Relaxed structures from a DFT study of these cases:
- bis(ethylcyclopentadienyl)ruthenium adsorbed on a full inhibitor layer of thiophene (bound by thiophene → C4H3S* + ½ H2; 3.9 per nm²) on bare TiN(100)
- bis(ethylcyclopentadienyl)ruthenium adsorbed on a full inhibitor layer of thiophene (bound by thiophene → C4H3S* + ½ H2; 3.9 per nm²), less one molecule per cell, on bare TiN(100)
- the reaction Ru(EtCp)2 → C14H17Ru* + H* (by C-H scission, on the surface's metal atoms; Ru(EtCp)2 = bis(ethylcyclopentadienyl)ruthenium) at a full inhibitor layer of thiophene (bound by thiophene → C4H3S* + ½ H2; 3.9 per nm²), less one molecule per cell, on bare TiN(100)
- the reaction [C4H3S]* + Ru(EtCp)2 → EtCp* + [C4H3S]Ru(EtCp)* (Ru(EtCp)2 = bis(ethylcyclopentadienyl)ruthenium) at a full inhibitor layer of thiophene (bound by thiophene → C4H3S* + ½ H2; 3.9 per nm²), less one molecule per cell, on bare TiN(100)

They can include metastable forms and reference structures, such as a clean host or a free molecule. Learned potentials proposed many of the starting structures, and made any amorphous part.

A slab (C42H39N80RuS7Ti80), relaxed in r2SCAN+rVV10 with the first 80 atoms held:
249
Lattice="13.3585 0 0 0 13.3585 0 0 0 30" pbc="T T F"
N 0 0 6
N 6.679 0 6
Ti 4.676 0.668 6
Ti 11.355 0.668 6
N 2.672 1.336 6
N 9.351 1.336 6
Ti 0.668 2.004 6
Ti 7.347 2.004 6
N 5.343 2.672 6
N 12.023 2.672 6
Ti 3.34 3.34 6
Ti 10.019 3.34 6
N 1.336 4.008 6
N 8.015 4.008 6
Ti 6.011 4.676 6
Ti 12.691 4.676 6
N 4.008 5.343 6
N 10.687 5.343 6
Ti 2.004 6.011 6
Ti 8.683 6.011 6
N 0 6.679 6
N 6.679 6.679 6
Ti 4.676 7.347 6
Ti 11.355 7.347 6
N 2.672 8.015 6
N 9.351 8.015 6
Ti 0.668 8.683 6
Ti 7.347 8.683 6
N 5.343 9.351 6
N 12.023 9.351 6
Ti 3.34 10.019 6
Ti 10.019 10.019 6
N 1.336 10.687 6
N 8.015 10.687 6
Ti 6.011 11.355 6
Ti 12.691 11.355 6
N 4.008 12.023 6
N 10.687 12.023 6
Ti 2.004 12.691 6
Ti 8.683 12.691 6
Ti 0 0 8.112
Ti 6.679 0 8.112
N 4.676 0.668 8.112
N 11.355 0.668 8.112
Ti 2.672 1.336 8.112
Ti 9.351 1.336 8.112
N 0.668 2.004 8.112
N 7.347 2.004 8.112
Ti 5.343 2.672 8.112
Ti 12.023 2.672 8.112
N 3.34 3.34 8.112
N 10.019 3.34 8.112
Ti 1.336 4.008 8.112
Ti 8.015 4.008 8.112
N 6.011 4.676 8.112
N 12.691 4.676 8.112
Ti 4.008 5.343 8.112
Ti 10.687 5.343 8.112
N 2.004 6.011 8.112
N 8.683 6.011 8.112
Ti 0 6.679 8.112
Ti 6.679 6.679 8.112
N 4.676 7.347 8.112
N 11.355 7.347 8.112
Ti 2.672 8.015 8.112
Ti 9.351 8.015 8.112
N 0.668 8.683 8.112
N 7.347 8.683 8.112
Ti 5.343 9.351 8.112
Ti 12.023 9.351 8.112
N 3.34 10.019 8.112
N 10.019 10.019 8.112
Ti 1.336 10.687 8.112
Ti 8.015 10.687 8.112
N 6.011 11.355 8.112
N 12.691 11.355 8.112
Ti 4.008 12.023 8.112
Ti 10.687 12.023 8.112
N 2.004 12.691 8.112
N 8.683 12.691 8.112
N 6.678 -0.001 10.247
Ti 4.677 0.69 10.219
Ti 11.369 0.663 10.235
N 2.672 1.335 10.247
N 9.354 1.335 10.248
Ti 0.674 1.988 10.241
Ti 7.348 2.021 10.235
N 5.345 2.674 10.245
Ti 3.345 3.325 10.234
Ti 9.993 3.303 10.236
N 1.342 4.003 10.244
Ti 6.027 4.664 10.224
Ti 12.708 4.692 10.231
N 4.013 5.348 10.246
N 10.681 5.34 10.248
Ti 1.986 6.018 10.208
Ti 8.656 6.03 10.235
N 0.001 6.679 10.243
Ti 4.716 7.364 10.231
Ti 11.377 7.367 10.215
Ti 0.633 8.678 10.232
Ti 7.323 8.678 10.239
N 5.339 9.352 10.242
Ti 3.348 10.003 10.231
Ti 10.024 10.008 10.234
Ti 6.01 11.323 10.219
Ti 12.691 11.353 10.241
N 4.001 12.024 10.244
Ti 1.976 12.708 10.23
Ti 8.692 12.728 10.239
N 12.024 2.677 10.252
N 8.02 4.014 10.25
N 6.679 6.675 10.252
N 2.671 8.013 10.252
N 9.349 8.018 10.253
N 12.016 9.361 10.251
N 1.337 10.683 10.251
N 8.019 10.692 10.257
N 10.684 12.022 10.255
N 13.355 13.355 10.252
Ti 6.676 0.018 12.244
Ti 12.023 2.665 12.248
Ti 4.026 5.344 12.236
Ti 10.69 5.331 12.23
N 2.05 6.01 12.239
Ti 4.015 12.008 12.232
N 4.674 0.632 12.277
N 11.379 0.663 12.335
Ti 2.681 1.338 12.304
N 3.34 3.36 12.332
Ti 1.336 4.028 12.289
Ti 8.011 4.003 12.308
N 5.993 4.657 12.295
N 8.706 6.017 12.311
N 11.364 7.331 12.296
Ti 2.658 8.003 12.257
Ti 9.362 8.023 12.299
N 7.35 8.684 12.341
N 9.987 10.041 12.302
Ti 1.335 10.685 12.279
Ti 7.992 10.695 12.285
N 12.675 11.338 12.337
N 6.006 11.389 12.293
Ti 10.683 12.022 12.263
N 2.022 12.69 12.304
N 0.667 2.017 12.374
N 7.34 2.006 12.357
Ti 5.34 2.691 12.446
N 10.027 3.347 12.376
N 12.678 4.67 12.351
Ti 13.328 6.686 12.409
N 4.67 7.34 12.376
N 0.662 8.689 12.355
Ti 5.308 9.337 12.445
N 3.325 10.016 12.364
N 8.675 12.69 12.36
Ti 0.014 0.017 12.469
Ti 9.35 1.343 12.472
Ti 6.699 6.708 12.463
Ti 12.035 9.354 12.467
C 5.018 2.247 14.523
C 0.6 6.461 14.471
C 11.504 9.185 14.539
C 5.508 9.672 14.545
C 9.501 1.238 14.608
C 6.863 6.262 14.555
C 0.284 13.054 14.589
S 3.353 1.919 14.93
S 1.072 4.847 14.907
S 7.927 4.93 14.898
S 10.354 7.914 14.883
S 7.136 9.967 15.039
S 1.39 11.772 14.97
C 1.454 7.325 15.134
H 1.341 8.404 15.06
H 10.062 3.2 15.331
C 5.797 1.539 15.413
H 6.882 1.561 15.371
S 9.292 13.074 15.397
H 3.603 9.925 15.539
C 9.863 2.162 15.573
C 6.016 6.385 15.632
C 4.683 10.018 15.596
C 11.454 10.066 15.593
H 12.046 10.972 15.621
H 5.266 7.165 15.67
C 13.053 0.085 15.774
H 12.303 0.868 15.815
C 2.439 5.335 15.846
C 2.473 6.7 15.913
H 11.33 4.821 16.116
C 3.725 0.829 16.215
H 3.073 4.619 16.345
C 5.08 0.761 16.37
C 7.173 4.506 16.386
C 9.817 8.594 16.369
H 3.202 7.245 16.501
C 10.532 9.726 16.631
C 6.711 10.59 16.583
C 1.012 11.726 16.646
C 6.193 5.415 16.664
C 5.354 10.516 16.748
H 2.945 0.37 16.804
C 9.949 1.656 16.897
H 13.051 6.718 16.883
C 0.11 12.717 16.928
C 9.67 0.314 16.959
H 7.52 3.674 16.978
H 9.089 8.086 16.983
H 5.558 0.167 17.138
C 11.293 5.357 17.053
H 7.461 10.904 17.293
H 1.492 11.036 17.323
C 12.217 6.361 17.465
H 10.417 10.302 17.543
H 5.616 5.395 17.581
H 4.852 10.802 17.665
H 10.228 2.257 17.756
H 9.664 13.032 17.828
H 12.81 2.006 17.871
H 0.164 8.884 17.861
H 13.112 12.919 17.931
H 1.544 3.673 18.047
H 9.475 4.533 18.076
C 10.32 5.204 18.087
C 13.032 2.65 18.707
H 2.398 5.944 18.693
C 0.784 3.541 18.8
C 11.828 6.84 18.753
H 1.118 7.723 18.789
Ru 12.282 4.685 18.87
C 0.364 8.509 18.868
C 10.658 6.111 19.139
H 3.426 4.68 19.363
C 12.444 7.98 19.504
H 11.708 8.793 19.55
H 0.784 9.326 19.458
C 2.824 5.555 19.62
C 12.267 2.776 19.908
H 3.491 6.311 20.036
C 0.717 4.228 20.056
H 10.111 6.241 20.062
H 11.367 2.231 20.152
H 12.628 7.682 20.541
C 1.726 5.189 20.61
C 12.909 3.75 20.735
H 1.216 6.094 20.954
H 2.181 4.742 21.502
H 12.579 4.067 21.713

A slab (C42H39N80RuS7Ti80), relaxed in r2SCAN+rVV10 with the first 80 atoms held:
249
Lattice="13.3585 0 0 0 13.3585 0 0 0 30" pbc="T T F"
N 0 0 6
N 6.679 0 6
Ti 4.676 0.668 6
Ti 11.355 0.668 6
N 2.672 1.336 6
N 9.351 1.336 6
Ti 0.668 2.004 6
Ti 7.347 2.004 6
N 5.343 2.672 6
N 12.023 2.672 6
Ti 3.34 3.34 6
Ti 10.019 3.34 6
N 1.336 4.008 6
N 8.015 4.008 6
Ti 6.011 4.676 6
Ti 12.691 4.676 6
N 4.008 5.343 6
N 10.687 5.343 6
Ti 2.004 6.011 6
Ti 8.683 6.011 6
N 0 6.679 6
N 6.679 6.679 6
Ti 4.676 7.347 6
Ti 11.355 7.347 6
N 2.672 8.015 6
N 9.351 8.015 6
Ti 0.668 8.683 6
Ti 7.347 8.683 6
N 5.343 9.351 6
N 12.023 9.351 6
Ti 3.34 10.019 6
Ti 10.019 10.019 6
N 1.336 10.687 6
N 8.015 10.687 6
Ti 6.011 11.355 6
Ti 12.691 11.355 6
N 4.008 12.023 6
N 10.687 12.023 6
Ti 2.004 12.691 6
Ti 8.683 12.691 6
Ti 0 0 8.112
Ti 6.679 0 8.112
N 4.676 0.668 8.112
N 11.355 0.668 8.112
Ti 2.672 1.336 8.112
Ti 9.351 1.336 8.112
N 0.668 2.004 8.112
N 7.347 2.004 8.112
Ti 5.343 2.672 8.112
Ti 12.023 2.672 8.112
N 3.34 3.34 8.112
N 10.019 3.34 8.112
Ti 1.336 4.008 8.112
Ti 8.015 4.008 8.112
N 6.011 4.676 8.112
N 12.691 4.676 8.112
Ti 4.008 5.343 8.112
Ti 10.687 5.343 8.112
N 2.004 6.011 8.112
N 8.683 6.011 8.112
Ti 0 6.679 8.112
Ti 6.679 6.679 8.112
N 4.676 7.347 8.112
N 11.355 7.347 8.112
Ti 2.672 8.015 8.112
Ti 9.351 8.015 8.112
N 0.668 8.683 8.112
N 7.347 8.683 8.112
Ti 5.343 9.351 8.112
Ti 12.023 9.351 8.112
N 3.34 10.019 8.112
N 10.019 10.019 8.112
Ti 1.336 10.687 8.112
Ti 8.015 10.687 8.112
N 6.011 11.355 8.112
N 12.691 11.355 8.112
Ti 4.008 12.023 8.112
Ti 10.687 12.023 8.112
N 2.004 12.691 8.112
N 8.683 12.691 8.112
N 6.678 0 10.248
Ti 4.676 0.69 10.22
Ti 11.368 0.663 10.234
N 2.672 1.335 10.247
N 9.353 1.335 10.247
Ti 0.675 1.989 10.241
Ti 7.348 2.02 10.235
N 5.345 2.673 10.246
Ti 3.344 3.325 10.234
Ti 9.993 3.304 10.236
N 1.342 4.004 10.242
Ti 6.027 4.663 10.225
Ti 12.708 4.692 10.23
N 4.012 5.348 10.247
N 10.681 5.34 10.248
Ti 1.985 6.018 10.21
Ti 8.656 6.029 10.235
N 0.001 6.68 10.243
Ti 4.715 7.364 10.231
Ti 11.377 7.367 10.215
Ti 0.635 8.678 10.233
Ti 7.325 8.679 10.239
N 5.339 9.352 10.243
Ti 3.347 10.005 10.231
Ti 10.022 10.009 10.235
Ti 6.011 11.324 10.219
Ti 12.692 11.352 10.241
N 4.002 12.024 10.245
Ti 1.976 12.707 10.231
Ti 8.692 12.725 10.24
N 12.024 2.676 10.252
N 8.019 4.013 10.252
N 6.679 6.675 10.251
N 2.671 8.014 10.253
N 9.349 8.017 10.253
N 12.016 9.36 10.252
N 1.337 10.683 10.251
N 8.019 10.692 10.257
N 10.685 12.021 10.255
N 13.355 13.355 10.252
Ti 6.678 0.018 12.243
Ti 12.024 2.666 12.246
Ti 4.025 5.343 12.236
Ti 10.691 5.331 12.228
N 2.047 6.014 12.247
Ti 4.016 12.01 12.233
N 4.676 0.633 12.282
N 11.378 0.663 12.336
Ti 2.679 1.337 12.304
N 3.338 3.361 12.329
Ti 1.335 4.026 12.287
Ti 8.01 4.004 12.309
N 5.993 4.656 12.295
N 12.677 4.669 12.344
N 8.705 6.017 12.311
N 11.364 7.33 12.293
Ti 2.66 8.005 12.253
Ti 9.363 8.021 12.299
N 7.35 8.682 12.339
N 9.986 10.04 12.303
Ti 1.333 10.686 12.285
Ti 7.993 10.695 12.291
N 12.673 11.337 12.335
N 6.006 11.39 12.292
Ti 10.683 12.02 12.261
N 2.022 12.692 12.302
N 0.666 2.017 12.372
N 7.338 2.007 12.358
N 10.027 3.349 12.373
Ti 13.331 6.687 12.413
N 4.668 7.34 12.376
N 0.664 8.687 12.361
Ti 5.309 9.338 12.445
N 3.327 10.018 12.365
N 8.676 12.69 12.364
Ti 0.01 0.021 12.469
Ti 9.356 1.342 12.469
Ti 5.34 2.69 12.451
Ti 6.694 6.707 12.46
Ti 12.034 9.351 12.466
C 4.993 2.277 14.534
C 0.552 6.434 14.487
C 11.489 9.178 14.533
C 5.537 9.684 14.54
C 9.486 1.277 14.601
C 6.833 6.259 14.551
C 0.275 13.049 14.59
S 3.326 1.927 14.913
S 1.025 4.81 14.888
S 7.939 4.971 14.919
S 10.39 7.868 14.904
S 1.389 11.763 14.939
S 7.178 9.957 15.012
C 1.365 7.283 15.214
H 1.248 8.363 15.165
H 10.118 3.236 15.277
S 9.138 13.164 15.436
C 5.763 1.615 15.465
H 6.848 1.656 15.45
C 9.835 2.225 15.549
H 3.647 10.015 15.541
C 5.98 6.377 15.625
H 5.199 7.128 15.647
C 4.729 10.086 15.585
C 11.398 10.083 15.564
H 11.955 11.012 15.572
C 13.047 0.048 15.788
H 12.295 0.829 15.851
C 2.346 5.279 15.896
C 2.361 6.642 16.01
C 3.685 0.879 16.234
C 5.038 0.849 16.426
H 2.967 4.55 16.394
C 7.218 4.572 16.43
C 9.834 8.556 16.379
C 6.779 10.645 16.536
H 3.065 7.173 16.64
C 10.492 9.728 16.61
C 1.015 11.672 16.612
C 6.201 5.447 16.683
H 12.664 6.26 16.746
C 5.423 10.609 16.714
H 2.899 0.422 16.817
C 9.789 1.779 16.896
C 0.112 12.653 16.922
C 9.427 0.459 16.994
H 10.402 4.815 16.968
H 9.126 8.034 17.006
H 7.608 3.779 17.051
H 5.51 0.293 17.227
H 7.541 10.961 17.23
H 1.032 3.019 17.306
H 1.501 10.969 17.271
H 10.356 10.318 17.51
H 5.628 5.431 17.604
H 4.937 10.939 17.624
H 10.027 2.406 17.748
C 12.115 6.077 17.659
C 10.917 5.312 17.776
H 13.012 9.126 17.922
H 13.124 12.832 17.933
H 9.314 13.223 17.889
H 12.188 1.671 18.05
C 0.611 3 18.301
H 3.692 3.022 18.543
C 12.803 2.277 18.695
H 2.423 5.178 18.67
H 1.097 7.222 18.651
C 12.452 6.596 18.948
Ru 12.473 4.413 19.037
C 13.242 8.976 18.979
C 10.498 5.355 19.141
C 0.232 7.511 19.257
H 0.713 9.634 19.252
C 3.642 3.589 19.477
C 1.134 3.679 19.45
C 2.395 4.478 19.51
H 4.554 4.184 19.563
H 9.617 4.884 19.552
H 12.365 9.282 19.555
C 11.443 6.147 19.863
C 12.595 2.5 20.091
H 3.628 2.869 20.299
H 0.522 7.385 20.305
H 2.39 5.085 20.421
C 0.279 3.359 20.554
H 11.798 2.085 20.69
H 11.407 6.376 20.918
H 0.408 3.714 21.566

A slab (C28H21N80S7Ti80), relaxed in r2SCAN+rVV10 with the first 80 atoms held:
216
Lattice="13.3585 0 0 0 13.3585 0 0 0 25" pbc="T T F"
N 0 0 6
N 6.679 0 6
Ti 4.676 0.668 6
Ti 11.355 0.668 6
N 2.672 1.336 6
N 9.351 1.336 6
Ti 0.668 2.004 6
Ti 7.347 2.004 6
N 5.343 2.672 6
N 12.023 2.672 6
Ti 3.34 3.34 6
Ti 10.019 3.34 6
N 1.336 4.008 6
N 8.015 4.008 6
Ti 6.011 4.676 6
Ti 12.691 4.676 6
N 4.008 5.343 6
N 10.687 5.343 6
Ti 2.004 6.011 6
Ti 8.683 6.011 6
N 0 6.679 6
N 6.679 6.679 6
Ti 4.676 7.347 6
Ti 11.355 7.347 6
N 2.672 8.015 6
N 9.351 8.015 6
Ti 0.668 8.683 6
Ti 7.347 8.683 6
N 5.343 9.351 6
N 12.023 9.351 6
Ti 3.34 10.019 6
Ti 10.019 10.019 6
N 1.336 10.687 6
N 8.015 10.687 6
Ti 6.011 11.355 6
Ti 12.691 11.355 6
N 4.008 12.023 6
N 10.687 12.023 6
Ti 2.004 12.691 6
Ti 8.683 12.691 6
Ti 0 0 8.112
Ti 6.679 0 8.112
N 4.676 0.668 8.112
N 11.355 0.668 8.112
Ti 2.672 1.336 8.112
Ti 9.351 1.336 8.112
N 0.668 2.004 8.112
N 7.347 2.004 8.112
Ti 5.343 2.672 8.112
Ti 12.023 2.672 8.112
N 3.34 3.34 8.112
N 10.019 3.34 8.112
Ti 1.336 4.008 8.112
Ti 8.015 4.008 8.112
N 6.011 4.676 8.112
N 12.691 4.676 8.112
Ti 4.008 5.343 8.112
Ti 10.687 5.343 8.112
N 2.004 6.011 8.112
N 8.683 6.011 8.112
Ti 0 6.679 8.112
Ti 6.679 6.679 8.112
N 4.676 7.347 8.112
N 11.355 7.347 8.112
Ti 2.672 8.015 8.112
Ti 9.351 8.015 8.112
N 0.668 8.683 8.112
N 7.347 8.683 8.112
Ti 5.343 9.351 8.112
Ti 12.023 9.351 8.112
N 3.34 10.019 8.112
N 10.019 10.019 8.112
Ti 1.336 10.687 8.112
Ti 8.015 10.687 8.112
N 6.011 11.355 8.112
N 12.691 11.355 8.112
Ti 4.008 12.023 8.112
Ti 10.687 12.023 8.112
N 2.004 12.691 8.112
N 8.683 12.691 8.112
N 6.678 0 10.247
Ti 4.677 0.691 10.219
Ti 11.369 0.662 10.232
N 2.672 1.335 10.247
N 9.354 1.335 10.247
Ti 0.675 1.989 10.241
Ti 7.348 2.02 10.234
N 5.345 2.673 10.244
Ti 3.344 3.326 10.235
Ti 9.993 3.303 10.234
N 1.342 4.003 10.245
Ti 6.026 4.663 10.224
Ti 12.708 4.693 10.229
N 4.011 5.348 10.247
N 10.681 5.341 10.247
Ti 1.984 6.017 10.212
Ti 8.655 6.031 10.234
N 0.002 6.679 10.245
Ti 4.716 7.364 10.231
Ti 11.38 7.367 10.215
Ti 0.634 8.677 10.233
Ti 7.323 8.679 10.238
N 5.339 9.352 10.242
Ti 3.347 10.004 10.231
Ti 10.024 10.008 10.234
Ti 6.011 11.323 10.218
Ti 12.693 11.352 10.241
N 4.001 12.024 10.244
Ti 1.975 12.707 10.232
Ti 8.692 12.727 10.239
N 12.024 2.677 10.25
N 8.02 4.014 10.251
N 6.679 6.675 10.251
N 2.67 8.013 10.253
N 9.35 8.017 10.253
N 12.017 9.36 10.251
N 1.337 10.683 10.252
N 8.019 10.692 10.256
N 10.684 12.022 10.254
N 13.355 13.355 10.25
Ti 6.678 0.019 12.243
Ti 12.023 2.666 12.246
Ti 4.025 5.343 12.237
Ti 10.69 5.331 12.228
Ti 4.017 12.009 12.232
N 4.677 0.633 12.278
N 11.378 0.664 12.334
Ti 2.68 1.337 12.304
N 3.339 3.36 12.331
Ti 1.334 4.027 12.293
Ti 8.012 4.005 12.305
N 5.994 4.657 12.294
N 12.676 4.669 12.342
N 2.046 6.012 12.255
N 8.705 6.019 12.311
N 11.364 7.33 12.297
Ti 2.66 8.004 12.253
Ti 9.363 8.022 12.296
N 7.351 8.682 12.339
N 9.986 10.04 12.301
Ti 1.334 10.686 12.283
Ti 7.993 10.695 12.287
N 12.674 11.338 12.335
N 6.007 11.39 12.291
Ti 10.683 12.02 12.26
N 2.023 12.69 12.307
N 0.666 2.017 12.372
N 7.34 2.008 12.355
Ti 5.341 2.691 12.446
N 10.028 3.35 12.37
Ti 13.33 6.685 12.423
N 4.668 7.341 12.377
N 0.665 8.686 12.365
Ti 5.309 9.338 12.443
N 3.327 10.017 12.366
N 8.677 12.692 12.365
Ti 0.011 0.021 12.464
Ti 9.356 1.345 12.468
Ti 6.694 6.706 12.46
Ti 12.035 9.353 12.461
C 5.012 2.273 14.525
C 0.519 6.414 14.5
C 11.493 9.199 14.532
C 5.531 9.684 14.54
C 9.51 1.285 14.602
C 6.833 6.254 14.551
C 0.268 13.07 14.588
S 3.351 1.907 14.913
S 0.97 4.784 14.91
S 7.952 4.975 14.916
S 10.387 7.9 14.91
S 7.17 9.961 15.016
S 1.351 11.772 14.977
C 1.329 7.253 15.241
H 1.229 8.334 15.184
H 10.173 3.233 15.292
C 5.797 1.598 15.435
H 6.881 1.647 15.409
S 9.197 13.157 15.423
H 3.639 10.007 15.536
C 9.905 2.214 15.551
C 5.98 6.363 15.626
H 5.191 7.104 15.65
C 4.721 10.079 15.584
C 11.413 10.11 15.558
H 11.975 11.035 15.558
C 13.04 0.117 15.768
H 12.308 0.916 15.809
C 2.269 5.241 15.955
C 2.3 6.602 16.061
C 3.732 0.834 16.208
C 5.085 0.809 16.388
C 7.235 4.566 16.426
C 9.831 8.605 16.379
H 2.86 4.506 16.48
C 6.765 10.644 16.541
C 10.504 9.77 16.606
C 6.212 5.433 16.683
H 2.995 7.126 16.706
C 5.41 10.601 16.716
C 0.965 11.738 16.651
H 2.955 0.355 16.786
C 9.932 1.735 16.887
C 0.08 12.746 16.926
C 9.567 0.416 16.978
H 7.631 3.774 17.043
H 9.098 8.108 16.996
H 5.568 0.239 17.172
H 7.525 10.967 17.236
H 1.427 11.039 17.332
H 10.367 10.37 17.498
H 5.642 5.409 17.604
H 4.922 10.929 17.626
H 10.215 2.336 17.743
H 13.077 12.957 17.925
H 9.503 13.16 17.864

A slab (C42H39N80RuS7Ti80), relaxed in r2SCAN+rVV10 with the first 80 atoms held:
249
Lattice="13.3585 0 0 0 13.3585 0 0 0 30" pbc="T T F"
N 0 0 6
N 6.679 0 6
Ti 4.676 0.668 6
Ti 11.355 0.668 6
N 2.672 1.336 6
N 9.351 1.336 6
Ti 0.668 2.004 6
Ti 7.347 2.004 6
N 5.343 2.672 6
N 12.023 2.672 6
Ti 3.34 3.34 6
Ti 10.019 3.34 6
N 1.336 4.008 6
N 8.015 4.008 6
Ti 6.011 4.676 6
Ti 12.691 4.676 6
N 4.008 5.343 6
N 10.687 5.343 6
Ti 2.004 6.011 6
Ti 8.683 6.011 6
N 0 6.679 6
N 6.679 6.679 6
Ti 4.676 7.347 6
Ti 11.355 7.347 6
N 2.672 8.015 6
N 9.351 8.015 6
Ti 0.668 8.683 6
Ti 7.347 8.683 6
N 5.343 9.351 6
N 12.023 9.351 6
Ti 3.34 10.019 6
Ti 10.019 10.019 6
N 1.336 10.687 6
N 8.015 10.687 6
Ti 6.011 11.355 6
Ti 12.691 11.355 6
N 4.008 12.023 6
N 10.687 12.023 6
Ti 2.004 12.691 6
Ti 8.683 12.691 6
Ti 0 0 8.112
Ti 6.679 0 8.112
N 4.676 0.668 8.112
N 11.355 0.668 8.112
Ti 2.672 1.336 8.112
Ti 9.351 1.336 8.112
N 0.668 2.004 8.112
N 7.347 2.004 8.112
Ti 5.343 2.672 8.112
Ti 12.023 2.672 8.112
N 3.34 3.34 8.112
N 10.019 3.34 8.112
Ti 1.336 4.008 8.112
Ti 8.015 4.008 8.112
N 6.011 4.676 8.112
N 12.691 4.676 8.112
Ti 4.008 5.343 8.112
Ti 10.687 5.343 8.112
N 2.004 6.011 8.112
N 8.683 6.011 8.112
Ti 0 6.679 8.112
Ti 6.679 6.679 8.112
N 4.676 7.347 8.112
N 11.355 7.347 8.112
Ti 2.672 8.015 8.112
Ti 9.351 8.015 8.112
N 0.668 8.683 8.112
N 7.347 8.683 8.112
Ti 5.343 9.351 8.112
Ti 12.023 9.351 8.112
N 3.34 10.019 8.112
N 10.019 10.019 8.112
Ti 1.336 10.687 8.112
Ti 8.015 10.687 8.112
N 6.011 11.355 8.112
N 12.691 11.355 8.112
Ti 4.008 12.023 8.112
Ti 10.687 12.023 8.112
N 2.004 12.691 8.112
N 8.683 12.691 8.112
N 13.356 -0.001 10.244
Ti 4.676 0.681 10.228
Ti 11.366 0.667 10.231
N 2.672 1.334 10.244
Ti 0.671 1.988 10.234
Ti 7.342 2.017 10.24
N 5.345 2.672 10.25
N 12.023 2.678 10.249
Ti 3.349 3.321 10.229
Ti 9.994 3.309 10.246
N 1.341 4.004 10.241
Ti 6.029 4.67 10.231
Ti 12.703 4.699 10.229
N 4.012 5.349 10.246
Ti 1.985 6.018 10.212
Ti 8.666 6.026 10.246
N 0.001 6.681 10.247
Ti 4.717 7.37 10.232
Ti 11.374 7.356 10.238
N 2.672 8.017 10.248
Ti 0.631 8.674 10.232
Ti 7.325 8.661 10.236
N 5.342 9.352 10.245
N 12.021 9.357 10.249
Ti 3.354 10.015 10.222
Ti 10.038 9.999 10.22
N 8.019 10.687 10.246
Ti 5.996 11.326 10.222
Ti 12.693 11.36 10.23
N 10.686 12.021 10.244
Ti 1.988 12.708 10.24
Ti 8.696 12.735 10.215
N 6.677 13.355 10.247
N 9.352 1.34 10.253
N 8.019 4.012 10.255
N 10.68 5.34 10.254
N 6.683 6.672 10.254
N 9.351 8.014 10.255
N 1.337 10.685 10.253
N 4.001 12.026 10.25
Ti 12.022 2.666 12.242
Ti 4.018 5.345 12.231
Ti 2.669 8.019 12.243
Ti 8.008 10.69 12.23
Ti 10.693 12.018 12.246
Ti 6.683 0.011 12.251
N 4.681 0.635 12.291
Ti 2.666 1.327 12.299
N 3.334 3.359 12.314
Ti 1.34 4.024 12.281
Ti 8.01 3.999 12.306
N 5.994 4.664 12.309
N 12.686 4.667 12.326
Ti 10.691 5.327 12.265
N 2.049 6.019 12.258
N 8.712 6.013 12.32
N 11.363 7.337 12.339
Ti 9.352 8.024 12.305
N 3.307 10.023 12.295
N 9.987 10.047 12.273
Ti 1.328 10.699 12.268
N 12.683 11.347 12.327
N 6.029 11.365 12.316
Ti 4.018 12.008 12.282
N 2.015 12.686 12.334
N 8.685 12.678 12.281
N 11.362 0.669 12.352
N 0.664 2.02 12.353
N 7.328 2.005 12.351
N 10.022 3.329 12.396
Ti 13.347 6.69 12.428
N 4.667 7.349 12.375
N 0.67 8.691 12.372
N 7.35 8.689 12.385
Ti 0.006 0.021 12.465
Ti 9.36 1.327 12.49
Ti 5.322 2.667 12.463
Ti 6.675 6.7 12.47
Ti 5.353 9.348 12.45
Ti 12.04 9.349 12.451
H 11.153 5.65 14.523
C 0.51 6.392 14.512
C 11.471 9.399 14.521
C 5.006 9.707 14.539
C 9.143 0.952 14.607
C 4.88 2.309 14.553
C 6.867 6.313 14.575
C 0.173 13.199 14.59
S 3.198 1.99 14.872
S 7.157 4.645 14.926
S 0.958 4.75 14.88
S 10.211 8.275 14.94
H 11.518 3.976 14.996
S 4.907 11.372 15.035
S 1.262 11.969 15.131
S 8.282 12.866 15.064
H 9.853 4.589 15.155
C 10.906 4.849 15.239
C 1.196 7.202 15.393
H 1.091 8.283 15.38
C 11.421 10.426 15.437
H 12.077 11.284 15.382
H 4.378 7.863 15.463
C 4.431 8.944 15.531
H 12.124 1.118 15.64
C 5.588 1.806 15.619
C 12.88 0.343 15.702
H 6.67 1.861 15.676
C 7.118 7.019 15.734
C 9.415 1.638 15.776
H 9.948 2.579 15.789
H 6.977 8.091 15.786
C 2.092 5.167 16.114
C 2.064 6.519 16.3
C 9.628 9.201 16.276
C 3.469 1.158 16.354
C 10.414 10.303 16.437
C 7.67 4.902 16.54
C 4.104 11.027 16.515
C 4.806 1.185 16.637
C 11.258 5.386 16.627
H 12.245 5.849 16.571
C 3.94 9.678 16.65
H 2.629 4.414 16.67
C 8.289 13.21 16.74
C 7.553 6.233 16.839
C 0.808 12.089 16.782
H 2.645 0.783 16.942
H 10.557 6.179 16.896
H 8.827 8.846 16.905
C 13.238 13.086 16.933
C 8.955 1.025 16.973
H 2.646 7.013 17.068
H 7.944 4.077 17.18
H 10.28 11.018 17.241
H 3.851 11.812 17.21
H 13.174 3.24 17.314
H 3.497 9.226 17.53
H 1.256 11.463 17.537
H 7.838 12.536 17.454
H 5.228 0.781 17.55
C 11.267 4.351 17.706
H 13.009 7.524 17.738
H 7.75 6.634 17.828
H 12.816 0.008 17.89
C 12.294 3.372 17.926
H 9.123 1.44 17.96
H 12.963 9.941 18.315
H 11.52 7.956 18.55
C 10.292 4.178 18.745
C 12.599 7.843 18.7
H 9.401 4.774 18.87
C 11.956 2.614 19.089
H 1.44 5.89 19.097
C 13.201 9.197 19.078
H 0.93 9.128 19.168
H 12.538 1.811 19.515
C 10.718 3.112 19.599
Ru 12.194 4.716 19.636
C 12.851 6.79 19.729
C 0.632 5.927 19.814
H 12.812 9.548 20.036
H 10.194 2.747 20.469
C 12.023 6.501 20.864
C 0.505 5.114 20.982
H 11.085 6.986 21.091
H 1.208 4.366 21.316
C 12.644 5.471 21.634
H 12.262 5.041 22.546
